Relaxed point defects in Li3NbO4 (I-43m)

Each is one defect in a periodic cell, named by the atoms that it adds and removes. Nearby atoms may have rearranged, and its site needn't be the most stable one. Unless it was free, the lattice is the bulk crystal's, which may come from another functional.

O in place of one Li atom (Li47Nb16O65, charge -2, atomic moments summing to 0.9 μB), loosely relaxed in r2SCAN:
128
Lattice="-8.396 -8.396 0 -8.396 0 -8.396 0 -8.396 -8.396" pbc="T T T"
O -15.871 -15.859 -15.905
O -9.376 -9.388 -15.852
O -11.566 -11.6 -15.678
O -13.649 -13.712 -15.643
Nb -11.435 -11.466 -13.793
O -9.598 -7.415 -13.78
O -13.467 -15.699 -13.682
Nb -14.003 -13.858 -13.709
O -7.389 -9.558 -13.719
O -9.539 -11.599 -13.637
O -11.573 -9.568 -13.641
O -11.656 -13.562 -13.528
O -13.531 -11.638 -13.514
Li -9.447 -9.416 -13.489
O -7.249 -6.173 -12.87
Li -8.763 -7.149 -12.155
Li -7.381 -9.493 -11.777
Li -5.305 -7.558 -11.661
O -9.531 -13.641 -11.564
O -13.54 -13.541 -11.592
O -11.607 -11.62 -11.607
Li -9.335 -11.588 -11.583
O -7.263 -11.579 -11.552
O -5.198 -9.579 -11.56
O -13.621 -9.519 -11.558
Li -11.549 -9.29 -11.604
O -11.636 -7.304 -11.563
O -9.507 -5.245 -11.558
O -11.558 -15.693 -11.533
O -15.655 -11.538 -11.519
O -9.431 -9.481 -11.485
Nb -11.426 -13.81 -11.435
Nb -13.745 -11.399 -11.412
Li -7.533 -5.061 -11.384
O -7.245 -7.703 -11.227
Nb -9.562 -9.547 -9.618
O -7.38 -13.746 -9.491
O -11.56 -13.623 -9.542
Li -7.408 -11.668 -9.474
O -5.224 -11.603 -9.522
O -13.606 -11.547 -9.52
Nb -7.153 -7.236 -9.474
O -11.559 -5.282 -9.546
O -9.38 -15.865 -9.412
Li -9.435 -13.474 -9.442
O -9.447 -11.444 -9.441
O -3.08 -9.474 -9.434
O -15.844 -9.388 -9.4
Li -13.478 -9.415 -9.395
O -11.452 -9.415 -9.43
Li -5.07 -9.442 -9.393
O -13.736 -7.384 -9.446
Li -11.718 -7.393 -9.414
Li -3.301 -7.397 -9.418
O -7.351 -5.328 -9.434
Li -9.421 -5.137 -9.388
Li -7.373 -3.261 -9.401
O -9.447 -3.103 -9.442
Li -11.55 -11.573 -9.317
O -7.448 -9.393 -9.28
O -9.337 -7.438 -9.286
O -5.272 -7.37 -9.333
Li -5.19 -5.204 -9.302
Li -7.336 -13.445 -7.542
Li -5.251 -11.679 -7.467
O -7.365 -11.422 -7.531
Li -3.185 -5.221 -7.54
Li -5.229 -3.175 -7.515
O -9.477 -13.727 -7.419
Li -9.394 -11.696 -7.404
O -13.738 -9.434 -7.359
Li -11.696 -9.413 -7.386
O -9.374 -9.363 -7.388
Li -3.296 -9.441 -7.377
O -7.419 -7.456 -7.364
O -11.464 -7.373 -7.369
Li -5.04 -7.421 -7.354
O -3.081 -7.384 -7.416
Li -11.67 -5.269 -7.435
Li -7.392 -5.054 -7.388
Li -9.415 -3.32 -7.382
O -7.366 -3.063 -7.394
O -11.564 -11.563 -7.278
O -5.314 -9.46 -7.329
Li -13.473 -7.349 -7.311
O -9.422 -5.343 -7.342
O -5.24 -5.229 -7.27
Nb -7.202 -9.612 -7.2
Nb -9.598 -7.23 -7.192
Nb -1.194 -7.208 -7.221
Nb -7.228 -1.166 -7.171
O -7.324 -13.03 -5.755
Nb -5.39 -5.405 -5.388
Nb -3.038 -3.027 -5.391
O -7.377 -9.465 -5.294
O -9.449 -7.371 -5.299
O -5.238 -7.291 -5.251
Li -0.712 -5.144 -5.293
O -9.559 -11.532 -5.209
O -11.573 -9.541 -5.235
Li -5.202 -9.322 -5.212
Li -11.585 -7.485 -5.206
Li -3.18 -7.55 -5.228
Li -9.291 -5.229 -5.207
O -7.274 -5.244 -5.236
O -3.255 -5.183 -5.168
O -5.169 -3.262 -5.167
Li -7.522 -3.202 -5.225
Li -5.228 -0.831 -5.221
Li -7.587 -11.389 -5.052
Li -9.443 -9.412 -5.104
Li -7.397 -7.424 -5.103
Li -7.395 -9.425 -3.27
Li -9.421 -7.405 -3.282
Li -5.227 -7.521 -3.199
Li -7.519 -5.223 -3.187
O -5.168 -5.193 -3.249
O -3.232 -3.278 -3.236
Li -0.978 -3.194 -3.17
Li -3.197 -0.9 -3.188
O -9.46 -9.466 -3.081
O -7.367 -7.391 -3.098
Nb -2.986 -5.456 -3.044
Nb -5.368 -3.059 -3.008
Nb -7.219 -7.241 -1.212
Nb -1.195 -1.213 -1.193
Li -5.199 -5.263 -0.859
Li -3.18 -3.244 -0.889

O in place of one Nb atom (Li48Nb15O65, charge +1, atomic moments summing to 1.7 μB), relaxed in r2SCAN:
128
Lattice="-8.396 -8.396 0 -8.396 0 -8.396 0 -8.396 -8.396" pbc="T T T"
O -15.858 -15.858 -15.86
O -9.374 -9.375 -15.84
O -11.587 -11.588 -15.643
O -13.786 -13.785 -15.447
O -14.037 -14.036 -14.036
O -13.787 -15.447 -13.788
O -15.449 -13.786 -13.788
Nb -11.389 -11.39 -13.773
O -7.35 -9.432 -13.731
O -9.433 -7.35 -13.731
O -9.507 -11.554 -13.629
O -11.556 -9.508 -13.629
O -11.55 -13.522 -13.526
O -13.524 -11.549 -13.529
Li -9.39 -9.391 -13.475
Li -7.4 -7.4 -13.506
Li -7.371 -9.398 -11.701
Li -9.398 -7.371 -11.701
O -11.589 -15.642 -11.59
O -9.51 -13.625 -11.558
O -13.522 -13.523 -11.555
O -15.641 -11.589 -11.59
O -11.621 -11.62 -11.625
Li -9.269 -11.565 -11.567
O -7.251 -11.55 -11.552
O -13.626 -9.51 -11.559
O -5.241 -9.503 -11.587
Li -11.565 -9.27 -11.568
Li -5.247 -7.385 -11.641
O -11.55 -7.251 -11.552
O -9.503 -5.241 -11.586
Li -7.384 -5.248 -11.642
O -9.424 -9.424 -11.461
O -7.342 -7.342 -11.472
Nb -11.392 -13.771 -11.391
Nb -13.77 -11.392 -11.39
Nb -9.577 -9.577 -9.579
Nb -7.203 -7.203 -9.583
O -11.556 -13.627 -9.509
O -13.627 -11.555 -9.509
O -5.241 -11.585 -9.505
O -11.585 -5.241 -9.505
O -9.373 -15.839 -9.375
O -7.35 -13.729 -9.434
Li -9.39 -13.473 -9.395
Li -7.37 -11.7 -9.399
O -9.424 -11.459 -9.426
O -15.839 -9.373 -9.375
Li -13.472 -9.389 -9.393
O -11.46 -9.424 -9.426
Li -5.09 -9.391 -9.393
O -3.083 -9.438 -9.439
O -7.425 -9.35 -9.353
Li -11.7 -7.37 -9.399
O -9.35 -7.424 -9.353
Li -3.315 -7.388 -9.408
O -13.729 -7.35 -9.434
O -5.319 -7.341 -9.431
O -7.341 -5.319 -9.431
Li -9.392 -5.091 -9.393
Li -7.389 -3.316 -9.408
O -9.437 -3.084 -9.439
Li -11.565 -11.566 -9.272
Li -5.206 -5.207 -9.212
Li -3.177 -5.203 -7.492
Li -5.203 -3.178 -7.492
O -9.433 -13.729 -7.351
Li -7.4 -13.503 -7.401
Li -9.398 -11.699 -7.373
Li -5.248 -11.637 -7.386
O -13.729 -9.433 -7.351
Li -11.7 -9.398 -7.373
O -9.351 -9.351 -7.425
Li -3.314 -9.405 -7.391
Li -13.504 -7.399 -7.401
O -7.424 -7.424 -7.427
Li -5.091 -7.37 -7.372
O -3.076 -7.36 -7.362
Li -11.637 -5.249 -7.385
Li -7.37 -5.091 -7.372
Li -9.405 -3.314 -7.392
O -7.36 -3.076 -7.362
O -11.55 -11.55 -7.252
O -7.343 -11.47 -7.345
O -5.32 -9.429 -7.342
O -11.47 -7.343 -7.345
O -9.429 -5.32 -7.342
Nb -7.205 -9.579 -7.205
Nb -9.579 -7.204 -7.205
Nb -1.192 -7.225 -7.227
O -5.222 -5.222 -7.248
Nb -7.225 -1.193 -7.227
Nb -5.367 -5.366 -5.368
Nb -2.99 -2.99 -5.374
O -7.341 -9.429 -5.322
O -9.43 -7.341 -5.322
O -9.502 -11.583 -5.243
Li -7.388 -11.636 -5.249
O -11.583 -9.502 -5.243
Li -5.207 -9.208 -5.21
Li -3.178 -7.49 -5.205
Li -11.635 -7.387 -5.25
O -5.222 -7.246 -5.224
Li -9.21 -5.208 -5.21
O -7.247 -5.222 -5.223
O -3.214 -5.151 -5.153
Li -1.151 -5.248 -5.249
Li -7.49 -3.178 -5.205
O -5.152 -3.213 -5.154
Li -5.248 -1.151 -5.249
Li -9.391 -9.391 -5.094
Li -7.371 -7.371 -5.094
Li -7.39 -9.407 -3.318
Li -9.406 -7.39 -3.317
Li -5.203 -7.491 -3.181
Li -7.491 -5.203 -3.181
O -5.153 -5.153 -3.215
O -3.234 -3.234 -3.236
Li -0.847 -3.206 -3.207
Li -3.206 -0.848 -3.207
O -9.437 -9.437 -3.085
O -7.36 -7.36 -3.078
Nb -2.99 -5.372 -2.992
Nb -5.372 -2.99 -2.992
Nb -7.225 -7.225 -1.195
Li -5.248 -5.248 -1.154
Nb -1.206 -1.206 -1.207
Li -3.206 -3.207 -0.848

O in place of one Nb atom (Li48Nb15O65, charge -1), loosely relaxed in r2SCAN:
128
Lattice="-8.396 -8.396 0 -8.396 0 -8.396 0 -8.396 -8.396" pbc="T T T"
O -15.857 -15.857 -15.856
O -9.373 -9.371 -15.842
O -11.602 -11.601 -15.661
O -13.776 -13.775 -15.428
O -14.023 -14.018 -14.018
O -13.777 -15.43 -13.776
O -15.427 -13.781 -13.779
Nb -11.459 -11.459 -13.767
O -7.343 -9.42 -13.728
O -9.425 -7.342 -13.729
O -9.522 -11.512 -13.63
O -11.513 -9.522 -13.631
O -11.431 -13.524 -13.524
O -13.524 -11.429 -13.524
Li -9.464 -9.463 -13.484
Li -7.395 -7.39 -13.503
Li -7.383 -9.396 -11.705
Li -9.397 -7.381 -11.706
O -11.604 -15.663 -11.6
O -15.67 -11.602 -11.601
O -11.6 -11.599 -11.599
Li -9.336 -11.59 -11.588
O -7.261 -11.553 -11.551
O -5.249 -9.512 -11.587
Li -11.595 -9.336 -11.589
O -11.556 -7.26 -11.552
Li -5.25 -7.294 -11.629
O -9.514 -5.247 -11.585
Li -7.322 -5.245 -11.619
Nb -11.462 -13.769 -11.46
O -9.525 -13.632 -11.512
Nb -13.775 -11.465 -11.464
O -13.637 -9.525 -11.514
O -9.415 -9.413 -11.451
O -7.342 -7.342 -11.469
O -13.526 -13.526 -11.426
Nb -9.58 -9.575 -9.574
Nb -7.202 -7.2 -9.574
O -11.513 -13.632 -9.522
Li -9.465 -13.486 -9.463
O -5.249 -11.59 -9.51
O -13.636 -11.514 -9.525
Li -13.491 -9.468 -9.467
O -11.593 -5.248 -9.509
O -9.371 -15.845 -9.368
O -7.344 -13.729 -9.42
Li -7.383 -11.709 -9.394
O -9.415 -11.453 -9.412
O -15.847 -9.369 -9.368
O -11.458 -9.414 -9.412
Li -5.087 -9.389 -9.386
O -3.089 -9.437 -9.435
Li -11.713 -7.382 -9.39
O -5.327 -7.361 -9.415
O -13.732 -7.343 -9.422
Li -3.306 -7.346 -9.431
O -7.367 -5.324 -9.421
Li -5.166 -5.165 -9.364
Li -9.394 -5.085 -9.385
Li -7.348 -3.302 -9.431
O -9.441 -3.085 -9.435
Li -11.595 -11.591 -9.334
O -7.428 -9.351 -9.349
O -9.354 -7.424 -9.349
Li -3.187 -5.2 -7.557
Li -5.201 -3.186 -7.558
Li -7.396 -13.505 -7.39
Li -9.397 -11.708 -7.38
Li -11.712 -9.393 -7.38
O -9.355 -9.352 -7.422
O -5.328 -9.416 -7.359
Li -13.512 -7.395 -7.392
O -7.426 -7.425 -7.425
Li -5.083 -7.378 -7.377
O -3.077 -7.362 -7.36
O -9.416 -5.325 -7.36
Li -7.379 -5.08 -7.379
O -7.364 -3.075 -7.361
O -9.425 -13.73 -7.341
O -11.555 -11.554 -7.258
Li -5.25 -11.633 -7.287
O -7.341 -11.47 -7.34
O -13.732 -9.424 -7.343
Li -3.306 -9.433 -7.345
O -11.472 -7.339 -7.336
Li -11.637 -5.248 -7.293
O -5.227 -5.226 -7.256
Li -9.434 -3.304 -7.345
Nb -7.202 -9.576 -7.198
Nb -9.577 -7.199 -7.197
Nb -1.2 -7.221 -7.219
Nb -7.223 -1.197 -7.22
Nb -5.38 -5.378 -5.377
Nb -3 -2.996 -5.38
O -7.368 -9.421 -5.323
O -9.417 -7.363 -5.322
O -9.513 -11.586 -5.246
Li -7.328 -11.618 -5.243
O -11.592 -9.509 -5.247
Li -5.167 -9.364 -5.163
Li -3.187 -7.557 -5.198
Li -11.637 -7.3 -5.246
O -5.228 -7.257 -5.224
Li -9.363 -5.165 -5.164
O -7.259 -5.226 -5.224
Li -1.155 -5.246 -5.244
Li -7.556 -3.184 -5.196
O -5.152 -3.217 -5.15
Li -5.25 -1.145 -5.243
Li -9.394 -9.386 -5.084
Li -7.379 -7.38 -5.077
O -3.217 -5.151 -5.15
Li -7.349 -9.431 -3.299
Li -9.435 -7.345 -3.302
Li -5.201 -7.558 -3.184
Li -7.557 -5.197 -3.183
O -5.153 -5.152 -3.216
O -3.236 -3.234 -3.234
Li -0.843 -3.216 -3.214
Li -3.221 -0.83 -3.217
O -9.441 -9.436 -3.082
O -7.364 -7.362 -3.073
Nb -3.001 -5.382 -2.996
Nb -5.382 -2.998 -2.996
Nb -7.221 -7.22 -1.196
Nb -1.214 -1.211 -1.208
Li -5.249 -5.245 -1.14
Li -3.221 -3.219 -0.826

O in place of one Nb atom (Li48Nb15O65, charge -3), loosely relaxed in r2SCAN:
128
Lattice="-8.396 -8.396 0 -8.396 0 -8.396 0 -8.396 -8.396" pbc="T T T"
O -15.85 -15.863 -15.867
O -13.655 -13.579 -15.896
O -9.382 -9.38 -15.853
O -11.552 -11.549 -15.668
O -14.427 -14.18 -14.143
Nb -11.487 -11.478 -13.779
O -7.397 -9.476 -13.735
O -9.436 -7.379 -13.738
O -13.697 -15.833 -13.569
O -15.704 -13.651 -13.596
O -9.539 -11.518 -13.62
O -11.513 -9.528 -13.623
O -11.448 -13.516 -13.51
O -13.521 -11.42 -13.503
Li -9.47 -9.475 -13.496
Li -7.241 -7.372 -13.509
Li -7.383 -9.393 -11.718
Li -9.372 -7.382 -11.735
Li -5.254 -7.338 -11.697
O -11.56 -15.665 -11.554
O -15.661 -11.558 -11.555
O -11.591 -11.584 -11.58
Li -9.366 -11.585 -11.586
O -7.275 -11.555 -11.559
O -5.239 -9.528 -11.558
Li -11.585 -9.345 -11.589
O -11.545 -7.277 -11.566
O -9.503 -5.248 -11.586
Li -7.289 -5.236 -11.636
Nb -11.481 -13.773 -11.467
O -9.536 -13.621 -11.513
Nb -13.763 -11.462 -11.456
O -13.621 -9.52 -11.505
O -13.521 -13.508 -11.406
O -9.417 -9.41 -11.437
O -7.359 -7.354 -11.441
Nb -9.581 -9.564 -9.555
Nb -7.19 -7.193 -9.562
O -7.397 -13.737 -9.484
O -11.509 -13.625 -9.518
Li -9.464 -13.497 -9.468
O -13.622 -11.506 -9.513
O -5.235 -11.54 -9.541
Li -13.494 -9.454 -9.453
O -13.738 -7.384 -9.492
O -11.538 -5.241 -9.538
O -9.381 -15.856 -9.377
Li -7.377 -11.727 -9.387
O -9.414 -11.444 -9.401
O -15.856 -9.38 -9.378
O -11.456 -9.401 -9.394
Li -5.082 -9.411 -9.409
O -3.085 -9.441 -9.442
O -5.316 -7.361 -9.404
Li -3.29 -7.349 -9.434
O -7.357 -5.315 -9.413
Li -5.155 -5.156 -9.359
Li -9.407 -5.088 -9.389
Li -7.35 -3.291 -9.432
O -9.442 -3.087 -9.445
Li -11.587 -11.591 -9.333
O -7.425 -9.345 -9.338
Li -11.764 -7.36 -9.348
O -9.344 -7.418 -9.328
Li -3.17 -5.206 -7.55
Li -5.198 -3.174 -7.545
O -9.436 -13.74 -7.368
Li -7.178 -13.541 -7.363
Li -9.361 -11.749 -7.374
Li -5.245 -11.728 -7.365
O -13.74 -9.482 -7.372
O -5.315 -9.404 -7.359
Li -11.767 -9.345 -7.357
O -9.343 -9.335 -7.41
O -7.416 -7.419 -7.415
Li -5.068 -7.385 -7.38
O -3.072 -7.369 -7.367
O -9.397 -5.314 -7.351
Li -7.385 -5.075 -7.377
O -7.38 -3.085 -7.374
O -11.547 -11.565 -7.275
O -7.35 -11.456 -7.344
Li -3.287 -9.438 -7.346
O -11.476 -7.329 -7.325
Li -11.791 -5.241 -7.32
O -5.225 -5.229 -7.265
Li -9.442 -3.294 -7.342
Nb -7.187 -9.576 -7.188
Nb -9.597 -7.183 -7.18
Nb -1.183 -7.223 -7.223
Nb -7.215 -1.199 -7.22
Li -13.64 -7.101 -7.139
Nb -5.375 -5.382 -5.379
Nb -2.99 -3.007 -5.393
O -7.354 -9.415 -5.313
O -9.396 -7.352 -5.311
Li -7.273 -11.674 -5.235
O -9.504 -11.584 -5.249
O -11.553 -9.528 -5.246
Li -5.155 -9.369 -5.155
Li -3.171 -7.562 -5.205
Li -11.8 -7.267 -5.246
O -5.223 -7.266 -5.226
Li -0.91 -5.253 -5.247
Li -9.383 -5.159 -5.157
O -7.259 -5.224 -5.223
O -3.222 -5.166 -5.17
Li -7.576 -3.179 -5.201
O -5.149 -3.235 -5.169
Li -5.241 -0.931 -5.225
Li -9.401 -9.388 -5.091
Li -7.382 -7.38 -5.076
Li -7.348 -9.436 -3.293
Li -9.442 -7.343 -3.297
O -3.229 -3.247 -3.253
Li -5.195 -7.554 -3.176
Li -7.572 -5.2 -3.178
O -5.149 -5.164 -3.235
Li -0.833 -3.218 -3.221
Li -3.218 -0.831 -3.23
O -9.443 -9.445 -3.088
O -7.381 -7.379 -3.087
Nb -2.989 -5.393 -3.015
Nb -5.385 -3.007 -3.017
Nb -7.21 -7.219 -1.204
Nb -1.207 -1.207 -1.208
Li -5.228 -5.219 -0.956
Li -3.218 -3.226 -0.838

O in place of one Nb atom (Li48Nb15O65, charge -5), loosely relaxed in r2SCAN:
128
Lattice="-8.396 -8.396 0 -8.396 0 -8.396 0 -8.396 -8.396" pbc="T T T"
O -15.903 -15.894 -15.901
O -13.54 -13.515 -15.917
O -9.387 -9.416 -15.888
O -11.485 -11.521 -15.698
Li -13.507 -14.101 -14.171
O -15.278 -13.576 -14.11
Nb -11.454 -11.481 -13.817
O -9.554 -7.451 -13.791
O -7.391 -9.511 -13.746
Li -6.968 -7.023 -13.673
O -9.516 -11.54 -13.619
O -11.503 -9.541 -13.638
O -13.586 -15.82 -13.517
O -11.485 -13.529 -13.526
O -13.466 -11.43 -13.509
Li -9.455 -9.465 -13.513
O -7.906 -5.378 -13.067
Li -9.196 -7.248 -11.878
Li -7.364 -9.355 -11.786
Li -5.233 -7.456 -11.73
O -11.559 -11.593 -11.589
Li -9.37 -11.595 -11.593
O -7.293 -11.57 -11.575
O -5.234 -9.55 -11.556
Li -11.556 -9.312 -11.614
O -11.6 -7.309 -11.606
O -11.506 -15.698 -11.517
Nb -11.472 -13.815 -11.481
O -9.531 -13.631 -11.536
O -15.617 -11.547 -11.531
Nb -13.72 -11.445 -11.477
O -13.597 -9.516 -11.532
Li -7.116 -5.247 -11.468
O -13.505 -13.512 -11.432
O -9.402 -9.387 -11.449
O -7.298 -7.432 -11.378
O -9.617 -5.269 -11.435
O -5.242 -11.531 -9.569
Nb -9.562 -9.535 -9.57
O -13.737 -7.425 -9.595
O -7.399 -13.752 -9.496
O -11.507 -13.629 -9.539
Li -9.456 -13.504 -9.475
O -13.583 -11.514 -9.53
Li -13.478 -9.46 -9.457
O -3.076 -9.489 -9.476
Nb -7.143 -7.232 -9.528
O -11.575 -5.284 -9.519
O -9.422 -3.122 -9.463
O -9.394 -15.888 -9.416
Li -7.389 -11.717 -9.416
O -9.42 -11.43 -9.423
O -15.838 -9.398 -9.403
O -11.44 -9.385 -9.398
Li -5.075 -9.45 -9.414
O -5.266 -7.395 -9.386
Li -3.266 -7.387 -9.447
O -7.306 -5.331 -9.418
Li -5.133 -5.158 -9.369
Li -9.407 -5.13 -9.421
Li -7.32 -3.274 -9.437
Li -11.562 -11.593 -9.348
O -7.404 -9.368 -9.33
O -9.288 -7.423 -9.307
Li -11.859 -7.359 -9.234
Li -3.18 -5.235 -7.581
Li -5.211 -3.182 -7.567
Li -6.98 -13.547 -7.498
Li -11.767 -5.309 -7.503
O -9.518 -13.759 -7.395
Li -9.365 -11.773 -7.395
Li -5.223 -11.733 -7.419
O -7.384 -11.456 -7.425
O -13.72 -9.573 -7.407
O -5.298 -9.454 -7.357
Li -3.264 -9.456 -7.38
Li -11.814 -9.282 -7.359
O -9.312 -9.348 -7.406
O -7.363 -7.446 -7.391
Li -5.06 -7.436 -7.386
O -3.095 -7.41 -7.421
O -9.364 -5.313 -7.357
Li -7.374 -5.042 -7.412
Li -9.406 -3.283 -7.376
O -7.378 -3.075 -7.395
O -11.559 -11.59 -7.288
O -11.371 -7.373 -7.349
Nb -1.198 -7.247 -7.256
O -5.223 -5.239 -7.288
Nb -7.184 -9.613 -7.177
Nb -9.528 -7.19 -7.166
Nb -7.175 -1.172 -7.215
Nb -5.386 -5.403 -5.405
Nb -3.03 -3.011 -5.411
O -9.55 -11.569 -5.268
O -11.536 -9.536 -5.257
O -7.345 -9.444 -5.301
Li -11.8 -7.465 -5.316
O -9.366 -7.369 -5.291
O -5.23 -7.289 -5.252
Li -1.17 -5.246 -5.323
Li -7.427 -11.9 -5.232
Li -5.142 -9.394 -5.182
Li -3.177 -7.586 -5.238
Li -9.368 -5.173 -5.165
O -7.266 -5.241 -5.25
O -3.235 -5.191 -5.183
O -5.17 -3.27 -5.195
Li -7.56 -3.182 -5.236
Li -5.226 -0.791 -5.228
Li -9.396 -9.432 -5.096
Li -7.372 -7.42 -5.067
Li -7.353 -9.468 -3.296
Li -9.422 -7.375 -3.279
O -5.207 -5.185 -3.265
Li -0.763 -3.355 -3.258
O -3.276 -3.275 -3.273
Li -5.228 -7.577 -3.206
Li -7.553 -5.228 -3.182
Li -3.213 -0.858 -3.227
O -9.43 -9.476 -3.108
O -7.391 -7.392 -3.092
Nb -3.064 -5.447 -2.995
Nb -5.404 -3.02 -3.037
Nb -7.186 -7.24 -1.199
Nb -1.188 -1.239 -1.224
Li -5.19 -5.224 -0.88
Li -3.223 -3.244 -0.854

O in place of one Nb atom (Li48Nb15O65, charge +2, atomic moments summing to 2.5 μB), loosely relaxed in r2SCAN:
128
Lattice="-8.396 -8.396 0 -8.396 0 -8.396 0 -8.396 -8.396" pbc="T T T"
O -15.834 -15.834 -15.834
O -9.334 -9.333 -15.818
O -11.589 -11.589 -15.647
O -13.822 -13.822 -15.475
O -14.088 -14.089 -14.094
O -13.821 -15.468 -13.826
O -15.467 -13.821 -13.825
Nb -11.395 -11.393 -13.777
O -7.341 -9.439 -13.72
O -9.439 -7.34 -13.72
O -9.512 -11.559 -13.634
O -11.558 -9.511 -13.634
O -11.591 -13.532 -13.535
O -13.531 -11.589 -13.535
Li -9.391 -9.391 -13.468
Li -7.438 -7.438 -13.453
Li -7.371 -9.408 -11.68
Li -9.408 -7.371 -11.68
O -11.59 -15.646 -11.59
O -9.517 -13.63 -11.563
O -13.526 -13.526 -11.594
O -15.646 -11.589 -11.59
O -11.624 -11.624 -11.632
Li -9.274 -11.565 -11.568
O -13.63 -9.516 -11.563
O -5.236 -9.5 -11.579
Li -11.565 -9.272 -11.568
Li -5.245 -7.403 -11.611
O -9.499 -5.236 -11.579
Li -7.4 -5.246 -11.611
O -7.25 -11.546 -11.547
O -9.426 -9.426 -11.464
O -7.342 -7.343 -11.472
O -11.546 -7.25 -11.548
Nb -11.402 -13.777 -11.395
Nb -13.776 -11.402 -11.396
Nb -9.578 -9.578 -9.582
Nb -7.207 -7.206 -9.579
O -11.557 -13.631 -9.512
O -13.631 -11.557 -9.513
O -5.236 -11.578 -9.502
O -11.578 -5.235 -9.502
O -7.343 -13.719 -9.44
Li -9.394 -13.463 -9.397
Li -7.371 -11.675 -9.411
O -9.427 -11.461 -9.429
Li -13.463 -9.394 -9.397
O -11.461 -9.427 -9.429
O -7.426 -9.352 -9.355
Li -5.096 -9.391 -9.392
O -3.065 -9.418 -9.419
Li -11.676 -7.371 -9.411
O -9.352 -7.425 -9.355
Li -3.345 -7.379 -9.41
O -13.719 -7.342 -9.441
O -5.323 -7.342 -9.431
O -7.342 -5.323 -9.431
Li -9.391 -5.096 -9.392
Li -7.379 -3.345 -9.411
O -9.419 -3.064 -9.419
O -9.335 -15.82 -9.334
Li -11.564 -11.564 -9.272
O -15.821 -9.334 -9.334
Li -5.211 -5.211 -9.212
Li -3.194 -5.177 -7.498
Li -5.177 -3.194 -7.498
Li -7.44 -13.444 -7.441
Li -9.411 -11.675 -7.372
Li -5.246 -11.606 -7.407
Li -11.675 -9.41 -7.373
O -9.354 -9.354 -7.427
Li -3.347 -9.408 -7.381
Li -13.444 -7.44 -7.442
O -7.419 -7.419 -7.422
Li -5.115 -7.363 -7.366
O -3.095 -7.35 -7.352
Li -11.607 -5.246 -7.409
Li -7.364 -5.115 -7.366
Li -9.409 -3.347 -7.381
O -7.351 -3.095 -7.352
O -9.439 -13.717 -7.342
O -7.344 -11.469 -7.346
O -13.718 -9.44 -7.342
O -5.323 -9.43 -7.342
O -11.469 -7.345 -7.346
O -9.431 -5.323 -7.342
O -11.546 -11.546 -7.25
Nb -7.209 -9.576 -7.208
Nb -9.576 -7.208 -7.208
Nb -1.231 -7.204 -7.208
O -5.221 -5.221 -7.247
Nb -7.204 -1.232 -7.208
Nb -5.365 -5.365 -5.366
Nb -2.989 -2.989 -5.37
O -7.342 -9.43 -5.325
O -9.431 -7.342 -5.325
O -9.499 -11.576 -5.236
Li -7.407 -11.604 -5.246
O -11.577 -9.499 -5.236
Li -5.213 -9.206 -5.213
Li -3.193 -7.495 -5.181
Li -11.604 -7.409 -5.246
O -5.221 -7.245 -5.221
Li -9.204 -5.213 -5.214
O -7.245 -5.221 -5.221
Li -1.166 -5.233 -5.234
Li -7.496 -3.193 -5.18
Li -5.233 -1.167 -5.234
Li -9.39 -9.39 -5.096
Li -7.365 -7.365 -5.115
O -3.212 -5.147 -5.149
O -5.147 -3.212 -5.149
Li -7.377 -9.41 -3.347
Li -9.411 -7.377 -3.347
Li -5.179 -7.499 -3.195
Li -7.499 -5.179 -3.195
O -5.149 -5.149 -3.212
O -3.227 -3.227 -3.229
Li -0.848 -3.204 -3.204
Li -3.203 -0.849 -3.204
O -9.418 -9.418 -3.066
O -7.352 -7.352 -3.095
Nb -2.99 -5.369 -2.992
Nb -5.369 -2.99 -2.992
Nb -7.206 -7.206 -1.231
Li -5.233 -5.233 -1.171
Nb -1.194 -1.194 -1.197
Li -3.203 -3.203 -0.851
